Relaxed surfaces of CuHg2InSe4 (Cm)

Miller indices refer to the conventional cell with roughly a = 15.8 Å, b = 4.2 Å, c = 7.3 Å, beta = 117.5°. A slab's termination, or an adsorbate's site, needn't be the most stable one. Unless it was free, the lattice is the bulk crystal's, which may come from another functional.

A (20-1) slab (4 Cu, 8 Hg, 4 In and 16 Se atoms), relaxed in r2SCAN with the first 12 atoms held:
32
Lattice="8.1672 0 0 -2.1863 8.1636 0 0 0 27.2695" pbc="T T F"
Se 0.486 0.13 11.547
Se -0.607 4.212 11.547
Se 3.463 3.115 11.937
Se 2.37 7.197 11.937
Hg 4.197 1.124 13.635
Hg 3.104 5.206 13.635
Cu 0.018 0.005 13.996
Cu -1.075 4.087 13.996
Se 6.592 1.765 14.543
Se 5.499 5.847 14.543
Se 2.106 0.564 15.084
Se 1.013 4.646 15.084
Hg 6.481 6.102 7.982
Se 1.589 2.411 8.097
Cu 1.672 4.7 8.148
Se 0.704 6.788 8.169
Se 6.033 1.65 8.272
Cu 3.787 1.845 8.262
Se 4.141 5.494 8.491
Hg 4.025 7.839 9.92
Hg 5.304 3.484 10.023
In 1.258 2.509 10.644
In 0.159 6.615 10.773
Hg 2.09 2.764 16.562
Hg 1.06 6.828 16.564
In 6.11 1.696 17.089
In 5.059 5.661 17.091
Se 4.25 3.321 18.001
Se 3.268 7.434 17.963
Se 0.014 2.529 18.53
Se -0.887 5.985 18.519
Hg 0.721 0.192 18.697

A (20-1) slab (2 Cu, 4 Hg, 2 In and 8 Se atoms), relaxed in r2SCAN with the first 6 atoms held:
16
Lattice="4.2257 0 0 2.1128 7.8892 0 0 0 26.6847" pbc="T T F"
Se 4.226 6.825 11.055
Se 4.226 2.18 11.595
Hg 2.113 2.75 13.05
In 4.226 6.386 13.635
Se 2.113 5 14.523
Se 2.113 0.759 14.913
Se 4.226 0.029 7.954
Se 2.113 3.972 8.359
In 2.113 1.456 8.453
Hg 4.226 4.388 10.008
Cu 4.226 0.069 10.397
Hg 4.226 1.981 16.27
Hg 4.226 7.641 17.582
Cu 2.113 4.896 17.798
Se 4.226 3.872 17.867
Se 2.113 7.008 18.812

A (010) slab (5 Cu, 10 Hg, 5 In and 20 Se atoms), relaxed in r2SCAN:
40
Lattice="7.3006 0 0 0.0304 13.972 0 0 0 22.7913" pbc="T T F"
Se 0.19 11.569 6.833
Se 7.249 4.319 6.915
Se 4.852 0.623 7.121
Se 4.512 7.738 7.155
Hg 5.552 10.061 7.267
Hg 5.002 3.081 7.728
In 6.696 6.604 7.811
Cu 6.914 13.624 7.787
Hg 1.188 3.321 9.127
Se 3.691 11.274 9.132
Se 3.528 4.598 9.233
Hg 1.058 10.768 9.161
Se 1.031 0.701 9.341
Cu 3.664 7.02 9.288
Se 1.187 7.792 9.282
In 3.581 13.893 9.254
Se 4.907 0.774 11.396
Hg 4.58 3.475 11.396
Se 7.204 4.339 11.396
In 7.143 6.957 11.396
Se 4.622 7.721 11.396
Hg 4.808 10.396 11.396
Se 7.235 11.518 11.396
Cu 7.285 13.938 11.396
Se 1.031 0.701 13.45
Cu 3.664 7.02 13.504
Se 1.187 7.792 13.509
In 3.581 13.893 13.538
Se 3.528 4.598 13.558
Hg 1.058 10.768 13.631
Hg 1.188 3.321 13.665
Se 3.691 11.274 13.659
In 6.696 6.604 14.981
Cu 6.914 13.624 15.004
Hg 5.002 3.081 15.063
Hg 5.552 10.061 15.524
Se 4.512 7.738 15.637
Se 4.852 0.623 15.67
Se 7.249 4.319 15.876
Se 0.19 11.569 15.958

A (11-1) slab (3 Cu, 6 Hg, 3 In and 12 Se atoms), relaxed in r2SCAN with the first 8 atoms held:
24
Lattice="8.1537 0 0 -3.8039 7.2273 0 0 0 22.989" pbc="T T F"
Hg 5.17 2.048 10.829
Se -3.102 7.052 10.827
Se 2.76 3.237 10.962
Hg -1.014 5.444 10.998
Se -0.969 3.105 12.144
In 3.248 5.624 12.074
Se 0.986 6.903 12.118
Cu 1.085 1.827 12.162
Se 1.521 1.525 7.22
Se 3.795 5.329 7.205
Hg 3.771 0.571 7.819
Hg 5.715 3.804 7.78
Se 6.148 1.342 8.406
In 2.07 3.782 8.417
Se -0.16 5.145 8.385
Cu 0.098 0.037 8.49
Se 2.041 1.756 14.411
Se 4.017 5.091 14.539
Hg -1.457 3.826 14.637
Hg 4.214 0.05 14.814
In -0.066 0.439 15.022
Cu 1.915 4.039 15.116
Se 6.069 1.559 16.028
Se 0.136 5.106 16.178

A (31-3) slab (5 Cu, 10 Hg, 5 In and 20 Se atoms), relaxed in r2SCAN with the first 8 atoms held:
40
Lattice="10.1091 0 0 0.4646 10.1094 0 0 0 23.0715" pbc="T T F"
Se 1.449 0.427 11.388
Hg 8.586 3.54 11.391
In 7.918 7.734 11.436
Se 6.095 9.583 11.512
Cu 2.642 2.542 11.587
Se 0.985 4.305 11.556
Se 6.642 5.386 11.62
Hg 3.598 8.524 11.684
Se 6.466 9.455 6.928
Se 0.88 4.556 7.168
Se 6.624 5.536 7.245
Se 1.247 0.207 7.281
Hg 4.023 9.274 7.413
Hg 8.483 3.904 7.816
Cu 7.516 7.609 7.94
In 2.007 2.497 8.084
Hg 6.115 0.666 9.154
Se 3.458 7.148 9.306
Se 9.401 8.048 9.334
Cu 0.1 0.107 9.398
Se 8.492 1.817 9.378
In 5.19 5.226 9.377
Hg 1.011 6.011 9.497
Se 4.106 2.755 9.565
Se 4.305 2.994 13.341
In 9.978 0.085 13.441
Hg 1.091 6.095 13.536
Se 8.391 2.114 13.716
Cu 5.396 5.2 13.702
Se 3.619 6.853 13.693
Se 9.176 7.871 13.767
Hg 5.976 0.967 13.948
In 2.233 2.602 14.73
Hg 4.029 8.923 15.239
Cu 7.177 7.543 15.267
Se 1.388 0.333 15.606
Hg 8.786 4.446 15.583
Se 6.514 5.387 15.768
Se 1.181 4.594 15.92
Se 6.349 9.568 16.049
